Relaxed structures: Zr2AuC

One point defect at a time was put into Zr2AuC: C vacancy; Zr vacancy. The perfect cell has 32 atoms. Its lattice was held, and the atoms relaxed.

A neutral C vacancy in Zr2AuC (P63/mmc), 32-atom cell, relaxed in r2SCAN:
{"group": "P-3m1", "cell": {"a": 6.694, "c": 14.014}, "sites": [["Au", "2d", "1/3", "2/3", 0.7491], ["Au", "6i", 0.1629, 0.3258, 0.2488], ["C", "1b", 0, 0, 0.5], ["C", "3e", 0, 0.5, 0], ["C", "3f", 0, 0.5, 0.5], ["Zr", "2d", "1/3", "2/3", 0.092], ["Zr", "2d", "1/3", "2/3", 0.4064], ["Zr", "6i", 0.1671, 0.3342, 0.5912], ["Zr", "6i", 0.1732, 0.3464, 0.907]]}

A neutral C vacancy in Zr2AuC (P63/mmc), 32-atom cell, relaxed in PBEsol:
{"group": "P-3m1", "cell": {"a": 6.598, "c": 14.004}, "sites": [["Au", "2d", "1/3", "2/3", 0.7491], ["Au", "6i", 0.1631, 0.3261, 0.2488], ["C", "1b", 0, 0, 0.5], ["C", "3e", 0, 0.5, 0], ["C", "3f", 0, 0.5, 0.5], ["Zr", "2d", "1/3", "2/3", 0.0916], ["Zr", "2d", "1/3", "2/3", 0.407], ["Zr", "6i", 0.167, 0.3341, 0.5911], ["Zr", "6i", 0.1728, 0.3456, 0.9072]]}

A neutral Zr vacancy in Zr2AuC (P63/mmc), 32-atom cell, relaxed in r2SCAN:
{"group": "P3m1", "cell": {"a": 6.694, "c": 14.014}, "sites": [["Au", "1a", 0, 0, 0.2549], ["Au", "1c", "2/3", "1/3", 0.7484], ["Au", "3d", 0.0217, 0.5109, 0.2506], ["Au", "3d", 0.1529, 0.3059, 0.7499], ["C", "1b", "1/3", "2/3", 0.5081], ["C", "1b", "1/3", "2/3", 0.9955], ["C", "3d", 0.3358, 0.1679, 0.9996], ["C", "3d", 0.3541, 0.177, 0.4958], ["Zr", "1a", 0, 0, 0.9115], ["Zr", "1c", "2/3", "1/3", 0.0935], ["Zr", "1c", "2/3", "1/3", 0.3989], ["Zr", "3d", 0.1628, 0.3257, 0.4163], ["Zr", "3d", 0.1667, 0.3334, 0.0902], ["Zr", "3d", 0.501, 0.002, 0.9061], ["Zr", "3d", 0.506, 0.012, 0.5906]]}

A neutral Zr vacancy in Zr2AuC (P63/mmc), 32-atom cell, relaxed in PBEsol:
{"group": "P3m1", "cell": {"a": 6.598, "c": 14.004}, "sites": [["Au", "1a", 0, 0, 0.2542], ["Au", "1c", "2/3", "1/3", 0.7491], ["Au", "3d", 0.02, 0.51, 0.2507], ["Au", "3d", 0.1515, 0.303, 0.7488], ["C", "1b", "1/3", "2/3", 0.5067], ["C", "1b", "1/3", "2/3", 0.9963], ["C", "3d", 0.3357, 0.1678, 0.9997], ["C", "3d", 0.3525, 0.1762, 0.4964], ["Zr", "1a", 0, 0, 0.9117], ["Zr", "1c", "2/3", "1/3", 0.093], ["Zr", "1c", "2/3", "1/3", 0.4], ["Zr", "3d", 0.1634, 0.3269, 0.4163], ["Zr", "3d", 0.1667, 0.3335, 0.0901], ["Zr", "3d", 0.5005, 0.001, 0.9061], ["Zr", "3d", 0.5049, 0.0097, 0.5912]]}
